Relaxed surfaces of SiF6Te3K8 (Pm-3m)

Miller indices refer to the conventional cell with roughly a = 8.2 Å. A slab's termination, or an adsorbate's site, needn't be the most stable one. Unless it was free, the lattice is the bulk crystal's, which may come from another functional.

A (111) slab (18 F, 24 K, 3 Si and 9 Te atoms), relaxed in r2SCAN:
54
Lattice="11.567 0 0 5.7835 10.0173 0 0 0 27.3767" pbc="T T F"
K 2.927 1.69 7.941
K 8.64 1.69 7.941
K 5.784 6.637 7.941
K 11.567 6.678 7.899
F 5.784 1.942 8.038
F 4.574 4.038 8.038
F 6.994 4.038 8.038
Si 5.784 3.339 8.988
Te 11.567 3.333 8.976
Te 8.67 8.351 8.976
Te 14.464 8.351 8.976
F 4.583 2.646 9.987
F 6.984 2.646 9.987
F 5.784 4.725 9.987
K 0 0 10.206
K 5.784 0.032 10.172
K 2.919 4.993 10.172
K 8.648 4.993 10.172
K 5.784 3.339 12.488
K 11.567 3.308 12.525
K 8.648 8.363 12.525
K 14.486 8.363 12.525
F 1.201 0.693 12.709
F 10.366 0.693 12.709
F 5.784 8.631 12.709
Si 0 0 13.688
Te 5.784 0 13.688
Te 2.892 5.009 13.688
Te 8.675 5.009 13.688
F 11.567 1.386 14.668
F 6.984 9.324 14.668
F 16.15 9.324 14.668
K 2.865 1.654 14.851
K 8.702 1.654 14.851
K 5.784 6.71 14.851
K 11.567 6.678 14.888
K 0 0 17.17
K 8.703 5.024 17.205
K 14.431 5.024 17.205
K 11.567 9.986 17.205
F 11.567 5.292 17.39
F 10.367 7.371 17.39
F 12.767 7.371 17.39
Te 2.887 1.667 18.401
Te 8.68 1.667 18.401
Te 5.784 6.684 18.401
Si 11.567 6.678 18.388
F 10.357 5.98 19.338
F 12.777 5.98 19.338
F 11.567 8.075 19.338
K 11.567 3.38 19.435
K 8.711 8.327 19.435
K 14.423 8.327 19.435
K 5.784 3.339 19.477

A (221) slab (24 F, 32 K, 4 Si and 12 Te atoms), relaxed in r2SCAN with the first 27 atoms held:
72
Lattice="11.567 0 0 5.7835 17.3505 0 0 0 26.9187" pbc="T T F"
Si 5.784 5.784 11.636
Te 11.567 5.784 11.636
F 5.784 7.381 12.2
K 2.896 7.708 12.316
K 8.671 7.708 12.316
K 5.784 16.382 12.321
K 11.567 16.385 12.312
F 4.586 5.384 12.765
F 6.981 5.384 12.765
Te 2.892 0.964 12.999
Te 8.675 0.964 12.999
F 6.981 13.894 13.233
F 16.153 13.894 13.233
K 5.784 2.896 13.677
K 11.567 2.893 13.686
K 8.671 11.57 13.682
K 14.463 11.57 13.682
F 5.784 11.898 13.797
Si 5.784 13.495 14.362
Te 11.567 13.495 14.362
F 5.784 15.092 14.927
K 5.784 6.746 15.038
K 11.567 6.743 15.047
K 8.671 15.42 15.043
K 14.463 15.42 15.043
F 4.586 13.096 15.492
F 6.981 13.096 15.492
F 10.34 15.637 7.934
F 12.794 15.637 7.934
K 8.712 13.424 8.334
K 14.422 13.424 8.334
F 11.567 13.646 8.515
Te 5.784 15.282 9.029
Si 11.567 15.269 9.013
K 11.567 8.67 9.619
F 11.567 16.866 9.608
K 8.707 16.998 9.649
K 14.427 16.998 9.649
K 5.784 8.642 9.7
F 10.369 14.875 10.189
F 12.765 14.875 10.189
Te 8.676 10.533 10.299
Te 14.458 10.533 10.299
F 4.574 6.189 10.521
F 6.993 6.189 10.521
K 5.784 12.48 11.032
K 11.567 12.474 10.993
K 2.929 3.992 11.107
K 8.638 3.992 11.107
F 5.784 4.175 11.096
Te 2.897 8.684 15.732
Te 8.67 8.684 15.732
F 10.366 4.331 15.904
F 12.768 4.331 15.904
K 5.784 10.536 16.211
K 11.567 10.495 16.271
K 2.859 2.036 16.355
K 8.708 2.036 16.355
F 11.567 2.335 16.472
Te 5.784 3.941 17.072
Si 11.567 3.936 17.053
F 11.567 5.542 17.584
K 2.853 5.767 17.676
K 8.714 5.767 17.676
K 5.784 14.789 17.674
K 11.567 14.799 17.737
F 1.21 3.53 18.161
F 10.357 3.53 18.161
Te 8.668 16.558 18.327
Te 14.466 16.558 18.327
K 11.567 1.103 19.021
K 5.784 1.084 19.079

A (110) slab (12 F, 16 K, 2 Si and 6 Te atoms), relaxed in r2SCAN with the first 16 atoms held:
36
Lattice="8.1791 0 0 0 11.567 0 0 0 25.4377" pbc="T T F"
K 2.042 0 11.874
K 6.138 0 11.874
Te 4.09 2.892 11.87
K 2.042 5.784 11.865
K 6.138 5.784 11.865
Te 4.09 8.675 11.87
F 0 1.198 13.564
F 0 10.369 13.564
Si 0 0 14.761
F 1.694 0 14.761
F 6.485 0 14.761
K 2.042 2.887 14.761
K 6.138 2.887 14.761
Te 0 5.784 14.761
K 2.042 8.68 14.761
K 6.138 8.68 14.761
F 0 4.556 7.943
F 0 7.011 7.943
Te 0 0 9.097
K 1.867 2.923 9.102
K 6.312 2.923 9.102
Si 0 5.784 9.082
F 1.698 5.784 9.135
F 6.482 5.784 9.135
K 1.867 8.644 9.102
K 6.312 8.644 9.102
F 0 4.584 10.324
F 0 6.983 10.324
F 0 1.194 15.977
F 0 10.373 15.977
K 2.171 0 17.506
K 6.008 0 17.506
Te 4.09 2.886 17.535
Te 4.09 8.681 17.535
K 2.192 5.784 17.575
K 5.987 5.784 17.575

A (100) slab (12 F, 16 K, 2 Si and 6 Te atoms), relaxed in r2SCAN with the first 14 atoms held:
36
Lattice="8.1791 0 0 0 8.1791 0 0 0 31.9182" pbc="T T F"
Te 4.09 0 13.911
Te 0 4.09 13.911
K 2.042 2.042 15.959
K 6.138 2.042 15.959
K 2.042 6.138 15.959
K 6.138 6.138 15.959
F 0 0 16.307
Si 0 0 18.001
F 1.694 0 18.001
F 6.485 0 18.001
F 0 1.694 18.001
Te 4.09 4.09 18.001
F 0 6.485 18.001
F 0 0 19.695
F 0 0 8.219
K 6.172 2.008 8.239
K 2.008 6.172 8.239
Te 4.09 4.09 9.765
Si 0 0 9.914
F 6.481 0.015 9.927
F 8.164 1.699 9.927
F 0.015 6.481 9.927
F 1.699 8.164 9.927
F 0 0 11.614
K 2.053 2.053 11.748
K 6.126 6.126 11.748
K 6.17 2.009 11.978
K 2.009 6.17 11.978
K 2.031 2.031 19.892
K 6.148 6.148 19.892
K 6.163 2.016 20.139
K 2.016 6.163 20.139
Te 4.09 0 22.054
Te 0 4.09 22.054
K 2.053 2.053 23.67
K 6.127 6.127 23.67

A (100) slab (12 F, 16 K, 2 Si and 6 Te atoms), relaxed in r2SCAN:
36
Lattice="8.1791 0 0 0 8.1791 0 0 0 31.9182" pbc="T T F"
Te 4.09 0 8.186
K 2.122 1.927 9.899
K 6.057 1.927 9.899
K 2.122 6.252 9.899
K 6.057 6.252 9.899
F 0 0 10.22
Si 0 0 11.917
F 1.694 0 11.928
F 6.485 0 11.928
F 0 1.702 11.905
Te 4.09 4.09 11.899
F 0 6.477 11.905
F 0 0 13.613
K 2.035 2.02 13.916
K 6.144 2.02 13.916
K 2.035 6.159 13.916
K 6.144 6.159 13.916
Te 0 4.09 15.942
Te 4.09 0 15.976
K 2.02 2.035 18.002
K 6.159 2.035 18.002
K 2.02 6.144 18.002
K 6.159 6.144 18.002
F 0 0 18.305
Si 0 0 20.001
F 1.702 0 20.013
F 6.477 0 20.013
F 0 1.694 19.99
Te 4.09 4.09 20.02
F 0 6.485 19.99
F 0 0 21.698
K 1.927 2.122 22.019
K 6.252 2.122 22.019
K 1.927 6.057 22.019
K 6.252 6.057 22.019
Te 0 4.09 23.733

A (111) slab (30 F, 40 K, 5 Si and 15 Te atoms), relaxed in r2SCAN with the first 32 atoms held:
90
Lattice="11.567 0 0 5.7835 10.0173 0 0 0 36.8211" pbc="T T F"
F 11.567 1.383 14.666
F 6.981 9.326 14.666
F 16.153 9.326 14.666
K 2.887 1.667 14.867
K 8.68 1.667 14.867
K 5.784 6.683 14.867
K 11.567 6.678 14.875
K 0 0 17.224
K 8.68 5.011 17.232
K 14.454 5.011 17.232
K 11.567 10.012 17.232
F 11.567 5.295 17.432
F 10.369 7.37 17.432
F 12.765 7.37 17.432
Te 2.892 1.67 18.411
Te 8.675 1.67 18.411
Te 5.784 6.678 18.411
Si 11.567 6.678 18.411
F 10.369 5.987 19.389
F 12.765 5.987 19.389
F 11.567 8.061 19.389
K 5.784 3.339 19.597
K 11.567 3.344 19.589
K 8.68 8.345 19.589
K 14.454 8.345 19.589
K 11.567 6.678 21.947
K 2.896 1.672 21.954
K 8.671 1.672 21.954
K 5.784 6.673 21.954
F 5.784 1.956 22.155
F 4.586 4.031 22.155
F 6.981 4.031 22.155
K 11.567 6.678 7.905
K 2.927 1.69 7.951
K 8.64 1.69 7.951
F 5.784 1.942 8.047
F 4.574 4.038 8.047
F 6.993 4.038 8.047
K 5.784 6.638 7.951
Si 5.784 3.339 8.997
Te 11.567 3.336 8.985
Te 8.672 8.35 8.985
Te 14.462 8.35 8.985
F 4.583 2.646 9.996
F 6.984 2.646 9.996
F 5.784 4.725 9.996
K 0 0 10.214
K 5.784 0.031 10.182
K 2.919 4.993 10.182
K 8.648 4.993 10.182
K 5.784 3.339 12.489
K 11.567 3.3 12.536
K 8.641 8.367 12.536
K 14.493 8.367 12.536
F 1.201 0.693 12.707
F 10.366 0.693 12.707
F 5.784 8.63 12.707
Si 0 0 13.688
Te 5.784 0.004 13.701
Te 2.895 5.007 13.701
Te 8.672 5.007 13.701
Si 5.784 3.339 23.133
Te 11.567 3.335 23.12
Te 8.672 8.35 23.12
Te 14.462 8.35 23.12
F 4.582 2.646 24.115
F 6.985 2.646 24.115
F 5.784 4.726 24.115
K 0 0 24.332
K 5.784 0.039 24.285
K 2.926 4.989 24.285
K 8.641 4.989 24.285
K 5.784 3.339 26.608
K 11.567 3.308 26.639
K 8.648 8.363 26.639
K 14.486 8.363 26.639
F 1.2 0.693 26.825
F 10.367 0.693 26.825
F 5.784 8.631 26.825
Si 0 0 27.824
Te 5.784 0.004 27.836
Te 2.895 5.007 27.836
Te 8.672 5.007 27.836
F 11.567 1.397 28.774
F 6.993 9.319 28.774
F 16.141 9.319 28.774
K 2.857 1.649 28.87
K 8.71 1.649 28.87
K 5.784 6.718 28.87
K 11.567 6.678 28.916
